Relaxed point defects in CoSi2 (Fm-3m)

Each is one defect in a periodic cell, named by the atoms that it adds and removes. Nearby atoms may have rearranged, and its site needn't be the most stable one. Unless it was free, the lattice is the bulk crystal's, which may come from another functional.

Po in place of one Co atom (Co19PoSi40), relaxed in r2SCAN:
60
Lattice="-2.6575 5.315 7.9724 7.9724 5.315 2.6575 2.6575 5.315 -7.9724" pbc="T T T"
Si 4.219 6.874 -6.403
Si 6.585 9.303 -3.995
Si 1.335 4.005 -3.947
Si 1.335 6.625 -3.947
Si 3.978 6.642 -3.928
Si 9.061 9.071 -3.753
Co 5.315 7.972 -2.657
Co 7.951 10.63 -2.652
Co 2.651 5.315 -2.649
Si 1.569 9.071 -1.562
Si 6.652 6.642 -1.387
Si 1.328 4.024 -1.313
Si 3.988 3.992 -1.336
Si 1.328 6.605 -1.313
Si 3.988 6.637 -1.336
Si 4.045 9.303 -1.32
Si 6.636 9.307 -1.33
Si 6.636 11.952 -1.33
Po 0 0 0
Co 2.67 2.668 0.004
Co 0 5.315 0
Co 5.309 5.315 -0.022
Co 2.67 7.962 0.004
Co 7.977 7.983 -0.012
Co 5.324 10.63 0.006
Co 7.977 13.277 -0.012
Si 6.411 6.874 1.088
Si 1.313 4.024 1.328
Si 3.947 4.005 1.335
Si 1.313 6.605 1.328
Si 3.947 6.625 1.335
Si 4.025 9.32 1.323
Si 6.659 9.339 1.329
Si 4.025 11.94 1.323
Si 6.659 11.92 1.329
Si 1.562 9.071 1.569
Co -0.004 2.668 2.67
Co 2.649 5.315 2.651
Co -0.004 7.962 2.67
Co 5.303 7.983 2.653
Co 2.663 10.63 2.679
Co 5.303 13.277 2.653
Si 1.336 3.992 3.988
Si 1.336 6.637 3.988
Si 3.928 6.642 3.978
Si 1.32 9.303 4.045
Si 3.984 9.307 3.994
Si 6.644 9.339 3.971
Si 6.644 11.92 3.971
Si 3.984 11.952 3.994
Si 6.403 6.874 4.219
Co 0.022 5.315 5.309
Co 2.657 7.972 5.315
Co 5.321 10.63 5.306
Si -1.088 6.874 6.411
Si 3.995 9.303 6.585
Si 6.638 9.32 6.605
Si 6.638 11.94 6.605
Si 1.387 6.642 6.652
Si 3.753 9.071 9.061

Po in place of one Si atom (Co20PoSi39), relaxed in r2SCAN:
60
Lattice="-2.6575 5.315 7.9724 7.9724 5.315 2.6575 2.6575 5.315 -7.9724" pbc="T T T"
Po 3.986 6.644 -6.644
Si 6.643 9.303 -3.982
Si 9.29 9.289 -3.973
Si 3.985 6.646 -3.833
Co 2.642 5.307 -2.656
Co 5.327 7.981 -2.65
Co 7.965 10.621 -2.645
Si 4.019 4.014 -1.357
Si 1.315 3.998 -1.339
Si 1.327 6.644 -1.334
Si 3.989 6.642 -1.31
Si 6.644 6.647 -1.329
Si 1.335 9.281 -1.347
Si 3.99 9.299 -1.328
Si 6.644 9.301 -1.329
Si 9.297 9.299 -1.33
Si 6.644 11.955 -1.329
Si 9.285 11.953 -1.317
Co 2.732 2.733 -0.07
Co 5.32 5.323 -0.005
Co 2.665 7.962 -0.012
Co 7.96 7.981 -0.007
Co 5.322 10.621 -0.012
Co 7.967 13.279 -0.005
Si 4.004 4.006 1.335
Si 1.329 4.135 1.329
Si 1.329 6.644 1.329
Si 3.991 6.644 1.327
Si 6.632 6.649 1.312
Si 1.329 9.152 1.329
Si 3.997 9.289 1.315
Si 6.645 9.303 1.324
Si 4.139 11.956 1.33
Si 6.662 11.96 1.326
Co 5.313 7.98 2.642
Co -0.075 2.733 2.727
Co 2.67 5.326 2.665
Co -0.007 7.962 2.67
Co 2.727 10.554 2.732
Co 7.96 10.641 2.65
Co 5.317 13.295 2.673
Si 1.342 3.998 3.997
Si 1.33 6.644 3.991
Si 3.968 6.645 3.989
Si 6.491 6.641 3.985
Si 1.323 9.281 4.004
Si 4.015 9.273 4.019
Si 6.626 9.321 3.98
Si 3.998 11.964 4.002
Si 6.639 11.959 3.988
Co 0.016 5.307 5.313
Co 2.663 7.964 5.32
Co 5.31 10.638 5.32
Si -1.327 6.646 6.491
Si 1.345 6.638 6.632
Si 3.986 9.301 6.644
Si 6.64 11.957 6.625
Si 6.611 9.329 6.672
Si 3.958 9.273 9.268
Co 5.245 10.554 10.555
